Relaxed structures: Fm-3m DyH2(111) on P21/c La2SiO5(10-1)

12 cells of DyH2(111) on 2 of La2SiO5(10-1), with [10-1] along [010]; the film is strained by +2.6% and +2.0% in the plane and −0.6% along its normal. The learned potential PET-MAD placed the film on the substrate, for up to three pairs of terminations. DFT then relaxed up to 6 Å on each side of the interface, with the rest of the substrate held and the rest of the film rigid, and the same atoms of each slab alone.

The interface (48 Dy, 96 H, 48 La, 120 O and 24 Si atoms), relaxed in r2SCAN+rVV10:
336
Lattice="7.5015 0 0 0 19.363 0 0 0 43.2" pbc="T T F"
O 0.63 5.784 6.566
O 0.63 15.466 6.566
O 3.933 2.327 6.841
O 3.933 12.009 6.841
O 2.765 9.475 6.993
O 2.765 19.157 6.993
O 5.666 4.455 7.118
O 5.666 14.136 7.118
O 6.577 9.468 7.22
O 6.577 19.149 7.22
La 2.704 4.431 7.407
La 2.704 14.112 7.407
La 0.912 8.067 7.487
La 0.912 17.749 7.487
Si 6.987 5.23 7.607
Si 6.987 14.911 7.607
Si 3.107 1.221 7.7
Si 3.107 10.903 7.7
La 6.189 2.09 7.883
La 4.736 8.185 7.901
La 6.189 11.771 7.883
La 4.736 17.867 7.901
O 2.886 6.65 8.187
O 2.886 16.331 8.187
O 1.835 1.996 8.302
O 1.835 11.678 8.302
O 0.354 4.16 8.512
O 6.573 6.587 8.458
O 0.354 13.842 8.512
O 6.573 16.269 8.458
O 4.261 0.769 8.819
O 4.261 10.451 8.819
O 3.221 4.271 9.688
O 3.221 13.953 9.688
O 7.186 0.875 9.988
O 0.989 8.155 9.986
O 7.186 10.556 9.988
O 0.989 17.836 9.986
O 5.615 2.994 10.154
O 4.704 7.979 10.243
O 5.615 12.675 10.154
O 4.704 17.66 10.243
La 1.105 2.954 10.498
La 1.105 12.635 10.498
La 2.807 6.578 10.631
La 2.807 16.26 10.631
Si 4.332 3.73 10.78
Si 4.332 13.412 10.78
Si 0.565 9.488 10.851
Si 0.565 19.169 10.851
La 6.574 6.623 10.99
La 6.574 16.304 10.99
La 4.902 0.577 11.122
La 4.902 10.259 11.122
O 0.968 5.253 11.397
O 0.968 14.934 11.397
O 1.84 0.545 11.482
O 1.84 10.227 11.482
O 4.744 5.077 11.612
O 4.744 14.759 11.612
O 3.47 2.673 11.681
O 3.47 12.355 11.681
O 6.971 8.917 11.941
O 6.971 18.598 11.941
O 0.531 2.815 12.878
O 0.531 12.496 12.878
O 4.032 9.059 13.137
O 4.032 18.74 13.137
O 2.757 6.654 13.206
O 2.757 16.336 13.206
O 5.646 1.493 13.342
O 5.646 11.175 13.342
O 6.553 6.493 13.424
O 6.553 16.174 13.424
La 2.596 1.499 13.712
La 2.596 11.18 13.712
La 0.935 5.102 13.825
La 0.935 14.784 13.825
Si 6.917 2.261 13.958
Si 3.166 8.004 14.045
Si 6.917 11.942 13.958
Si 3.166 17.686 14.045
La 4.686 5.163 14.178
La 4.686 14.844 14.178
La 6.347 8.767 14.291
La 6.347 18.448 14.291
O 2.802 3.772 14.579
O 2.802 13.454 14.579
O 1.895 8.772 14.661
O 1.895 18.454 14.661
O 6.508 3.611 14.796
O 6.508 13.292 14.796
O 0.281 1.207 14.866
O 0.281 10.888 14.866
O 4.281 7.45 15.125
O 4.281 17.132 15.125
O 3.22 1.348 16.062
O 3.22 11.03 16.062
O 7.221 7.592 16.321
O 7.221 17.274 16.321
O 0.994 5.188 16.391
O 0.994 14.87 16.391
O 5.607 0.027 16.526
O 5.607 9.708 16.526
O 4.699 5.026 16.608
O 4.699 14.708 16.608
La 1.155 0.032 16.896
La 1.155 9.714 16.896
La 2.816 3.636 17.009
La 2.816 13.317 17.009
Si 4.335 0.795 17.142
Si 4.335 10.476 17.142
Si 0.585 6.538 17.229
Si 0.585 16.219 17.229
La 6.566 3.697 17.362
La 6.566 13.378 17.362
La 4.905 7.3 17.475
La 4.905 16.982 17.475
O 0.948 2.306 17.763
O 1.856 7.306 17.845
O 0.948 11.987 17.763
O 1.856 16.987 17.845
O 4.744 2.144 17.981
O 4.744 11.826 17.981
O 3.47 9.422 18.05
O 3.47 19.103 18.05
O 6.971 5.984 18.309
O 6.971 15.665 18.309
O 0.531 9.563 19.246
O 0.531 19.245 19.246
O 4.025 6.169 19.523
O 3.998 15.851 19.486
O 2.709 3.789 19.594
O 2.74 13.441 19.559
O 5.656 17.869 19.68
O 6.536 3.626 19.841
O 5.736 8.174 19.786
O 6.579 13.276 19.789
La 2.642 8.264 20.123
La 0.972 11.834 20.145
La 2.568 17.958 20.126
La 0.88 2.17 20.192
Si 6.875 18.705 20.295
Si 3.152 5.128 20.433
Si 6.958 9.033 20.379
Si 3.105 14.814 20.379
La 4.594 2.263 20.522
La 4.72 11.989 20.546
La 6.445 5.87 20.699
La 6.342 15.525 20.661
O 2.912 10.499 20.944
O 1.819 15.6 20.945
O 6.367 0.696 21.044
O 2.732 0.871 20.966
O 1.892 5.908 21.079
O 6.493 10.4 21.146
O 0.172 17.728 21.343
O 0.371 8.1 21.377
O 4.253 14.278 21.445
O 4.271 4.573 21.507
O 3.393 8.062 22.516
O 1.051 11.943 22.544
O 3.049 17.817 22.513
O 0.674 2.149 22.629
O 7.146 14.377 22.703
O 4.585 2.104 22.891
O 5.777 6.715 22.89
O 4.809 11.902 22.996
O 0.062 4.739 23.143
O 5.369 16.492 23.199
La 1.318 6.921 23.445
La 3.035 10.389 23.363
Si 0.722 13.329 23.378
La 1.018 16.52 23.357
La 2.615 0.855 23.482
La 6.336 0.611 23.59
Si 4.562 7.525 23.569
O 2.085 14.137 23.594
La 6.805 10.532 23.689
Si 4.061 17.302 23.708
Si 0.561 3.33 23.774
La 4.95 4.283 23.786
La 4.547 14.138 23.8
O 5.039 8.909 24.32
O 1.274 9.142 24.282
O 0.723 18.81 24.372
O 2.015 3.253 24.498
O 3.715 6.418 24.466
O 4.414 18.7 24.479
O 6.761 2.771 24.634
O 7.446 12.673 24.65
O 3.088 16.302 24.564
H 1.655 7.026 25.925
H 0.379 16.521 25.877
H 2.42 0.76 26.005
H 3.65 10.479 25.959
H 6.112 0.649 26.068
H 4.228 3.95 26.056
H 5.885 7.044 26.127
H 7.37 10.368 26.077
H 2.298 13.55 26.146
H 5.552 13.732 26.072
H 0.34 4.046 26.403
H 4.322 16.802 26.484
Dy 1.785 9.267 26.701
Dy 0.501 18.91 26.701
Dy 2.275 2.885 26.783
Dy 3.966 6.068 26.825
Dy 5.596 9.261 26.79
Dy 0.167 12.499 26.837
Dy 2.38 15.702 26.809
Dy 4.252 19.003 26.828
Dy 6.034 2.84 26.878
Dy 0.108 6.042 27.103
Dy 3.924 12.471 27.072
Dy 6.019 15.713 27.083
H 0.43 1.709 27.433
H 3.723 8.205 27.384
H 2.333 17.88 27.418
H 4.133 1.774 27.504
H 2.12 5.025 27.535
H 0.021 8.24 27.53
H 1.985 11.383 27.515
H 5.805 11.389 27.529
H 0.418 14.624 27.501
H 6.132 17.904 27.513
H 5.775 4.961 27.606
H 4.118 14.642 27.646
H 2.176 2.82 29.049
H 2.022 9.257 28.988
H 5.787 9.273 29.03
H 2.229 15.721 29.049
H 0.371 18.957 29
H 5.935 2.811 29.108
H 3.964 6.047 29.064
H 0.25 12.478 29.119
H 4.109 18.947 29.065
H 0.21 6.04 29.207
H 3.978 12.476 29.189
H 5.963 15.733 29.189
Dy 0.314 1.731 29.748
Dy 3.923 8.189 29.732
Dy 2.209 17.867 29.741
Dy 4.053 1.737 29.765
Dy 2.14 4.957 29.799
Dy 5.824 4.953 29.829
Dy 0.183 8.22 29.791
Dy 2.093 11.38 29.789
Dy 5.878 11.412 29.784
Dy 0.347 14.626 29.779
Dy 4.064 14.647 29.848
Dy 5.991 17.898 29.795
H 2.18 0.663 30.512
H 5.937 0.681 30.52
H 0.255 3.881 30.526
H 3.991 3.877 30.538
H 2.081 7.13 30.521
H 5.817 7.141 30.529
H 3.983 10.337 30.524
H 0.225 10.351 30.53
H 2.171 13.55 30.537
H 5.933 13.565 30.547
H 0.34 16.806 30.524
H 4.08 16.823 30.523
H 0.268 1.732 32.019
H 4.019 1.732 32.019
H 2.144 4.96 32.019
H 5.894 4.96 32.019
H 0.268 8.187 32.019
H 4.019 8.187 32.019
H 2.144 11.414 32.019
H 5.894 11.414 32.019
H 0.268 14.641 32.019
H 4.019 14.641 32.019
H 2.144 17.868 32.019
H 5.894 17.868 32.019
Dy 2.145 0.657 32.745
Dy 5.896 0.657 32.745
Dy 0.27 3.884 32.745
Dy 4.02 3.884 32.745
Dy 2.145 7.111 32.745
Dy 5.896 7.111 32.745
Dy 0.27 10.338 32.745
Dy 4.02 10.338 32.745
Dy 2.145 13.566 32.745
Dy 5.896 13.566 32.745
Dy 0.27 16.793 32.745
Dy 4.02 16.793 32.745
H 2.143 2.814 33.494
H 5.894 2.814 33.494
H 0.268 6.041 33.494
H 4.019 6.041 33.494
H 2.143 9.268 33.494
H 5.894 9.268 33.494
H 0.268 12.495 33.494
H 4.019 12.495 33.494
H 2.143 15.722 33.494
H 5.894 15.722 33.494
H 0.268 18.949 33.494
H 4.019 18.949 33.494
H 2.139 0.659 35.042
H 5.89 0.659 35.042
H 0.264 3.887 35.042
H 4.014 3.887 35.042
H 2.139 7.114 35.042
H 5.89 7.114 35.042
H 0.264 10.341 35.042
H 4.014 10.341 35.042
H 2.139 13.568 35.042
H 5.89 13.568 35.042
H 0.264 16.795 35.042
H 4.014 16.795 35.042
Dy 2.144 2.813 35.683
Dy 5.895 2.813 35.683
Dy 0.269 6.04 35.683
Dy 4.02 6.04 35.683
Dy 2.144 9.267 35.683
Dy 5.895 9.267 35.683
Dy 0.269 12.494 35.683
Dy 4.02 12.494 35.683
Dy 2.144 15.722 35.683
Dy 5.895 15.722 35.683
Dy 0.269 18.949 35.683
Dy 4.02 18.949 35.683
H 0.271 1.746 36.587
H 4.021 1.746 36.587
H 2.146 4.973 36.587
H 5.897 4.973 36.587
H 0.271 8.2 36.587
H 4.021 8.2 36.587
H 2.146 11.428 36.587
H 5.897 11.428 36.587
H 0.271 14.655 36.587
H 4.021 14.655 36.587
H 2.146 17.882 36.587
H 5.897 17.882 36.587

The strained slab of Fm-3m DyH2(111) alone (48 Dy and 96 H atoms), relaxed in r2SCAN+rVV10:
144
Lattice="7.5015 0 0 0 19.363 0 0 0 24" pbc="T T F"
H 2.118 0.644 6.749
H 5.869 0.644 6.749
H 0.243 3.871 6.749
H 3.994 3.871 6.749
H 2.118 7.098 6.749
H 5.869 7.098 6.749
H 0.243 10.325 6.749
H 3.994 10.325 6.749
H 2.118 13.552 6.749
H 5.869 13.552 6.749
H 0.243 16.779 6.749
H 3.994 16.779 6.749
Dy 2.118 2.798 7.663
Dy 5.869 2.798 7.663
Dy 0.242 6.025 7.663
Dy 3.993 6.025 7.663
Dy 2.118 9.252 7.663
Dy 5.869 9.252 7.663
Dy 0.242 12.479 7.663
Dy 3.993 12.479 7.663
Dy 2.118 15.707 7.663
Dy 5.869 15.707 7.663
Dy 0.242 18.934 7.663
Dy 3.993 18.934 7.663
H 0.242 1.724 8.25
H 3.993 1.724 8.25
H 2.118 4.951 8.25
H 5.868 4.951 8.25
H 0.242 8.178 8.25
H 3.993 8.178 8.25
H 2.118 11.405 8.25
H 5.868 11.405 8.25
H 0.242 14.632 8.25
H 3.993 14.632 8.25
H 2.118 17.86 8.25
H 5.868 17.86 8.25
H 2.115 2.79 9.812
H 5.866 2.79 9.812
H 0.24 6.017 9.812
H 3.991 6.017 9.812
H 2.115 9.244 9.812
H 5.866 9.244 9.812
H 0.24 12.471 9.812
H 3.991 12.471 9.812
H 2.115 15.699 9.812
H 5.866 15.699 9.812
H 0.24 18.926 9.812
H 3.991 18.926 9.812
Dy 0.24 1.715 10.523
Dy 3.99 1.715 10.523
Dy 2.115 4.942 10.523
Dy 5.866 4.942 10.523
Dy 0.24 8.169 10.523
Dy 3.99 8.169 10.523
Dy 2.115 11.396 10.523
Dy 5.866 11.396 10.523
Dy 0.24 14.624 10.523
Dy 3.99 14.624 10.523
Dy 2.115 17.851 10.523
Dy 5.866 17.851 10.523
H 2.115 0.652 11.272
H 5.865 0.652 11.272
H 0.239 3.879 11.272
H 3.99 3.879 11.272
H 2.115 7.107 11.272
H 5.865 7.107 11.272
H 0.239 10.334 11.272
H 3.99 10.334 11.272
H 2.115 13.561 11.272
H 5.865 13.561 11.272
H 0.239 16.788 11.272
H 3.99 16.788 11.272
H 0.236 1.717 12.76
H 3.986 1.717 12.76
H 2.111 4.944 12.76
H 5.862 4.944 12.76
H 0.236 8.171 12.76
H 3.986 8.171 12.76
H 2.111 11.399 12.76
H 5.862 11.399 12.76
H 0.236 14.626 12.76
H 3.986 14.626 12.76
H 2.111 17.853 12.76
H 5.862 17.853 12.76
Dy 2.112 0.641 13.486
Dy 5.863 0.641 13.486
Dy 0.237 3.869 13.486
Dy 3.988 3.869 13.486
Dy 2.112 7.096 13.486
Dy 5.863 7.096 13.486
Dy 0.237 10.323 13.486
Dy 3.988 10.323 13.486
Dy 2.112 13.55 13.486
Dy 5.863 13.55 13.486
Dy 0.237 16.777 13.486
Dy 3.988 16.777 13.486
H 2.111 2.798 14.235
H 5.862 2.798 14.235
H 0.235 6.025 14.235
H 3.986 6.025 14.235
H 2.111 9.252 14.235
H 5.862 9.252 14.235
H 0.235 12.48 14.235
H 3.986 12.48 14.235
H 2.111 15.707 14.235
H 5.862 15.707 14.235
H 0.235 18.934 14.235
H 3.986 18.934 14.235
H 2.107 0.644 15.783
H 5.857 0.644 15.783
H 0.231 3.871 15.783
H 3.982 3.871 15.783
H 2.107 7.098 15.783
H 5.857 7.098 15.783
H 0.231 10.325 15.783
H 3.982 10.325 15.783
H 2.107 13.553 15.783
H 5.857 13.553 15.783
H 0.231 16.78 15.783
H 3.982 16.78 15.783
Dy 2.112 2.797 16.424
Dy 5.863 2.797 16.424
Dy 0.236 6.025 16.424
Dy 3.987 6.025 16.424
Dy 2.112 9.252 16.424
Dy 5.863 9.252 16.424
Dy 0.236 12.479 16.424
Dy 3.987 12.479 16.424
Dy 2.112 15.706 16.424
Dy 5.863 15.706 16.424
Dy 0.236 18.933 16.424
Dy 3.987 18.933 16.424
H 0.238 1.731 17.328
H 3.989 1.731 17.328
H 2.114 4.958 17.328
H 5.864 4.958 17.328
H 0.238 8.185 17.328
H 3.989 8.185 17.328
H 2.114 11.412 17.328
H 5.864 11.412 17.328
H 0.238 14.639 17.328
H 3.989 14.639 17.328
H 2.114 17.866 17.328
H 5.864 17.866 17.328
